Relaxed structures from a DFT study of the aqueous cleavage of the Si-N bond of Si(OH)3-NH2 (a cluster model of silicon nitride) by H3PO4; 4 further explicit waters

They can include metastable forms and fragments. Learned potentials proposed many of the starting structures.

The reactants' complex (16 H, 1 N, 11 O, 1 P and 1 Si atoms, singlet), relaxed in B3LYP-D4 in a continuum of water:
30
pbc="F F F"
O -3.885 -1.35 -2.096
Si -2.699 -0.648 -1.242
O -2.402 0.848 -1.738
O -3.056 -0.898 0.308
N -1.142 -1.563 -1.541
O 1.328 2.2 0.835
P 0.928 1.345 -0.444
O 2.247 1.386 -1.314
O -0.169 2.013 -1.23
O 0.611 -0.084 -0.013
O 4.286 0.093 -0.299
O 2.611 -1.654 0.941
O -0.52 2.223 2.716
O -1.101 -0.375 2.029
H -0.859 1.304 2.596
H -1.523 1.319 -1.526
H -2.377 -0.714 1.019
H -0.362 -1.09 -1.004
H -0.864 -1.568 -2.531
H 0.616 2.248 1.548
H -3.999 -1.138 -3.035
H -0.371 -0.331 1.354
H -0.866 -1.091 2.64
H 3.049 0.916 -0.913
H 1.837 -1.141 0.594
H 4.767 0.61 0.366
H -1.268 2.803 2.504
H 3.798 -0.605 0.211
H -1.177 -2.544 -1.236
H 2.564 -2.516 0.5

The products' complex (16 H, 1 N, 11 O, 1 P and 1 Si atoms, singlet), relaxed in B3LYP-D4 in a continuum of water:
30
pbc="F F F"
O -1.155 -0.729 2.481
Si -0.676 0.758 2.037
O 0.839 0.984 2.63
O -1.675 1.897 2.598
N 2.373 -0.754 0.7
O -2.588 1.056 -1.095
P -1.208 0.48 -1.014
O -1.067 -1.007 -1.24
O -0.282 1.288 -2.026
O -0.543 0.838 0.398
O -3.573 2.579 0.876
O 0.054 -2.407 0.74
O 0.901 -2.043 -2.798
O 2.156 0.194 -1.985
H -0.763 -1.482 1.968
H 2.886 0.541 -2.521
H -2.422 2.202 2.002
H 1.657 -1.511 0.719
H 3.297 -1.136 0.923
H 2.386 -0.327 -0.252
H 1.217 1.877 2.619
H -3.243 2.063 0.091
H -0.392 -2.006 -0.056
H -3.513 3.51 0.614
H 2.112 -0.046 1.405
H 0.622 -2.064 -3.725
H 0.665 0.966 -2.048
H 0.118 -1.7 -2.296
H -0.048 -3.367 0.666
H 1.865 -0.655 -2.412

An intermediate (16 H, 1 N, 11 O, 1 P and 1 Si atoms, singlet), relaxed in B3LYP-D4 in a continuum of water:
30
pbc="F F F"
O -2.244 -1.331 0.372
Si -1.835 -0.285 -0.862
O -2.743 1.074 -1.128
O -0.673 -0.717 -1.958
N -3.118 -1.265 -1.956
O -0.094 2.234 2.07
P -0.191 2.018 0.518
O 1.292 2.152 0.002
O -1.137 3.012 -0.066
O -0.618 0.549 0.239
O 1.893 0.343 -1.753
O 1.154 -1.255 1.488
O 1.671 0.751 3.271
O 3.139 -1.585 -0.374
H 1.553 -0.083 2.754
H -2.349 1.91 -0.791
H 0.226 -0.337 -1.847
H -2.877 -2.257 -2.039
H -3.167 -0.891 -2.908
H 0.597 1.674 2.565
H -1.819 -1.146 1.221
H 2.483 -1.543 0.364
H 3.985 -1.326 0.021
H 1.56 1.487 -0.717
H 0.498 -0.698 1.012
H 2.344 0.601 -2.571
H 1.416 0.532 4.181
H 2.457 -0.357 -1.32
H -4.066 -1.221 -1.571
H 0.665 -2.04 1.781
